Relaxed structures: Fm-3m SrSe(100) on P21/c LaVO4(001)

5 cells of SrSe(100) on 2 of LaVO4(001), with [01-3] along [110]; the film is strained by +3.9% and −4.0% in the plane and +0.2% along its normal. The learned potential PET-MAD placed the film on the substrate, for up to three pairs of terminations. DFT then relaxed up to 6 Å on each side of the interface, with the rest of the substrate held and the rest of the film rigid, and the same atoms of each slab alone.

The interface (24 La, 96 O, 30 Se, 30 Sr and 24 V atoms), relaxed in r2SCAN+rVV10:
204
Lattice="6.707 7.2579 0 -6.707 7.2579 0 0 0 51.2" pbc="T T F"
O -2.908 4.621 6.772
O 3.799 4.621 6.772
O -5.263 6.176 7.442
O 1.444 6.176 7.442
O -3.353 8.714 7.364
O 3.354 8.714 7.364
V -4.222 4.872 7.808
V 2.485 4.872 7.808
O 1.301 3.582 7.995
O 1.301 10.84 7.995
La -0.949 4.83 8.183
O -1.069 7.222 8.222
O 5.638 7.222 8.222
La -0.949 12.088 8.183
La -5.513 8.424 8.532
La 1.194 8.424 8.532
V -2.248 8.444 8.566
V 4.459 8.444 8.566
O -1.227 2.527 8.963
O -1.227 9.785 8.963
O -3.287 5.187 9.226
O 3.42 5.187 9.226
O -3.272 8.135 9.908
O 3.435 8.135 9.908
O -5.638 6.583 10.187
O 1.069 6.583 10.187
O -0.974 4.795 10.714
O -0.974 12.053 10.714
O 0.88 2.116 10.767
O 0.88 9.374 10.767
V -0.032 6.09 11.362
V -0.032 13.347 11.362
La -3.424 6.136 11.456
La 3.283 6.136 11.456
O 3.136 3.654 11.697
O 3.135 10.912 11.697
O -1.179 7.292 11.778
O 5.528 7.292 11.778
La -1.366 2.502 11.855
La -1.366 9.759 11.855
V 1.964 2.448 12.04
V 1.964 9.706 12.04
O 1.052 5.652 12.582
O -3.808 8.386 12.606
O 2.899 8.386 12.606
O 1.052 12.91 12.582
O 0.87 2.857 13.266
O 0.87 10.115 13.266
O -1.413 4.401 13.486
O -1.413 11.659 13.486
O -3.443 6.13 14.146
O 3.265 6.13 14.146
O -1.595 8.864 14.17
O 5.112 8.864 14.17
V -2.491 4.827 14.728
V 4.216 4.827 14.728
La 0.826 4.766 14.889
La 0.826 12.023 14.889
O -6.046 7.24 15.032
O 0.661 7.24 15.032
O 3.056 3.611 15.11
O 3.056 10.869 15.11
La -3.817 8.395 15.252
La 2.89 8.395 15.252
V -0.5 1.198 15.413
V -0.5 8.456 15.413
O 0.452 2.501 15.995
O -1.395 5.235 15.971
O 0.452 9.759 15.995
O -1.395 12.493 15.971
O -1.578 8.03 16.655
O 5.13 8.03 16.655
O -3.86 6.486 16.875
O 2.847 6.486 16.875
O 0.817 4.757 17.535
O 0.817 12.015 17.535
O -4.042 9.281 17.559
O 2.665 9.281 17.559
V -4.938 6.06 18.117
V 1.769 6.06 18.117
La -1.621 6.121 18.278
La 5.086 6.121 18.278
O -1.786 3.647 18.421
O -1.786 10.905 18.421
O -6.099 7.276 18.499
O 0.608 7.276 18.499
La 0.443 2.492 18.642
La 0.443 9.75 18.642
V -2.947 9.689 18.802
V 3.76 9.689 18.802
O -3.843 5.652 19.36
O 2.865 5.652 19.36
O -1.995 8.386 19.384
O 4.712 8.386 19.384
O -4.025 10.115 20.045
O 2.682 10.115 20.045
O 0.4 4.401 20.264
O 0.4 11.659 20.264
O 0.217 1.606 20.948
O -1.63 6.13 20.925
O 5.077 6.13 20.925
O 0.217 8.864 20.948
V -0.669 4.825 21.503
V -0.682 12.069 21.503
La 2.684 4.808 21.645
La -4.068 4.762 21.698
O 2.453 7.284 21.748
O -4.272 7.25 21.807
O -1.846 10.847 21.787
O -1.827 3.608 21.886
La 4.679 8.338 22.031
La -2.021 8.367 22.035
V 1.266 8.446 22.198
V -5.439 8.451 22.205
O 0.474 5.216 22.723
O 2.157 2.536 22.828
O 0.384 12.408 22.795
O 2.118 9.788 22.854
O 0.108 7.891 23.303
O 0.158 0.675 23.379
O 4.328 6.123 23.543
O -2.192 6.283 23.614
O -2.197 9.439 24.231
O 4.378 9.065 24.305
O -4.253 4.727 24.662
O -0.132 3.581 24.953
V -3.194 6.051 24.977
La 0.078 6.069 24.966
V 3.488 6.145 25.024
O 2.447 4.767 25.083
O 2.26 7.355 25.123
La 0.176 13.328 25.144
O -4.318 7.341 25.192
La 2.058 2.446 25.363
V -1.25 2.396 25.499
La 2.15 9.684 25.513
V -1.305 9.601 25.669
O -0.167 10.947 25.753
O -0.211 8.334 25.934
O -0.242 1.132 26.111
O -2.066 5.801 26.196
O 4.676 6.256 26.212
O -2.409 3.025 26.552
O -2.605 9.633 26.778
Se -5.265 5.979 28.309
Sr -2.426 4.639 28.535
Sr 5.467 7.54 28.502
Se 0.401 3.233 28.577
Se 2.642 8.95 28.671
Sr -0.004 10.427 28.882
Se -1.112 7.426 29.01
Sr -3.676 8.969 28.963
Se 4.175 4.704 29.05
Sr 1.554 6.074 29.056
Se -2.531 4.583 31.823
Sr -5.211 6.048 31.839
Se 5.558 7.567 31.81
Sr 0.169 3.156 31.861
Sr 2.858 8.989 31.88
Se 0.179 10.434 31.945
Sr 4.215 4.651 32.003
Se 1.517 6.066 32.03
Sr -1.18 7.478 31.993
Se -3.869 8.934 31.977
Se 0.169 3.16 35.048
Sr -2.514 4.612 35.048
Se 4.193 4.612 35.048
Se -5.197 6.063 35.048
Sr 1.511 6.063 35.048
Se -1.172 7.515 35.048
Sr 5.535 7.515 35.048
Sr -3.855 8.966 35.048
Se 2.852 8.966 35.048
Sr 0.169 10.418 35.048
Sr 0.169 3.16 38.181
Se -2.514 4.612 38.181
Sr 4.193 4.612 38.181
Sr -5.197 6.063 38.181
Se 1.511 6.063 38.181
Sr -1.172 7.515 38.181
Se 5.535 7.515 38.181
Se -3.855 8.966 38.181
Sr 2.852 8.966 38.181
Se 0.169 10.418 38.181
Se 0.166 3.164 41.289
Sr -2.517 4.616 41.315
Se 4.19 4.616 41.289
Se -5.199 6.067 41.289
Sr 1.507 6.068 41.315
Se -1.175 7.519 41.289
Sr 5.532 7.52 41.315
Sr -3.858 8.971 41.315
Se 2.849 8.97 41.289
Sr 0.166 10.423 41.315
Sr 0.167 3.162 44.352
Se -2.517 4.614 44.436
Sr 4.191 4.614 44.352
Sr -5.199 6.066 44.352
Se 1.507 6.065 44.436
Sr -1.175 7.517 44.352
Se 5.531 7.517 44.436
Se -3.858 8.968 44.436
Sr 2.849 8.969 44.352
Se 0.166 10.42 44.436

The strained slab of Fm-3m SrSe(100) alone (30 Se and 30 Sr atoms), relaxed in r2SCAN+rVV10:
60
Lattice="6.707 7.2579 0 -6.707 7.2579 0 0 0 28.8" pbc="T T F"
Se 0.156 3.14 6.578
Se 4.181 4.591 6.578
Se -5.209 6.043 6.578
Se -1.185 7.495 6.578
Se 2.839 8.946 6.578
Sr -2.526 4.591 6.664
Sr 1.498 6.042 6.664
Sr 5.522 7.494 6.664
Sr -3.868 8.946 6.664
Sr 0.157 10.397 6.664
Sr 0.154 3.14 9.701
Se -2.53 4.593 9.726
Sr 4.178 4.592 9.701
Sr -5.212 6.043 9.701
Se 1.494 6.044 9.726
Sr -1.187 7.495 9.701
Se 5.519 7.496 9.726
Se -3.871 8.947 9.726
Sr 2.837 8.946 9.701
Se 0.153 10.399 9.726
Se 0.153 3.141 12.834
Sr -2.529 4.593 12.834
Se 4.178 4.593 12.834
Se -5.212 6.044 12.834
Sr 1.495 6.044 12.834
Se -1.188 7.496 12.834
Sr 5.519 7.496 12.834
Sr -3.871 8.947 12.834
Se 2.836 8.947 12.834
Sr 0.153 10.399 12.834
Sr 0.153 3.141 15.967
Se -2.529 4.593 15.967
Sr 4.178 4.593 15.967
Sr -5.212 6.044 15.967
Se 1.495 6.044 15.967
Sr -1.188 7.496 15.967
Se 5.519 7.496 15.967
Se -3.871 8.947 15.967
Sr 2.836 8.947 15.967
Se 0.153 10.399 15.967
Se 0.151 3.145 19.076
Sr -2.533 4.598 19.102
Se 4.175 4.597 19.076
Se -5.215 6.048 19.076
Sr 1.492 6.049 19.102
Se -1.191 7.5 19.076
Sr 5.516 7.501 19.102
Sr -3.874 8.952 19.102
Se 2.833 8.951 19.076
Sr 0.15 10.404 19.102
Sr 0.151 3.144 22.138
Sr 4.175 4.595 22.138
Sr -5.215 6.047 22.138
Sr -1.191 7.498 22.138
Sr 2.834 8.95 22.138
Se -2.533 4.595 22.222
Se 1.491 6.046 22.222
Se 5.516 7.498 22.222
Se -3.874 8.949 22.222
Se 0.15 10.401 22.222
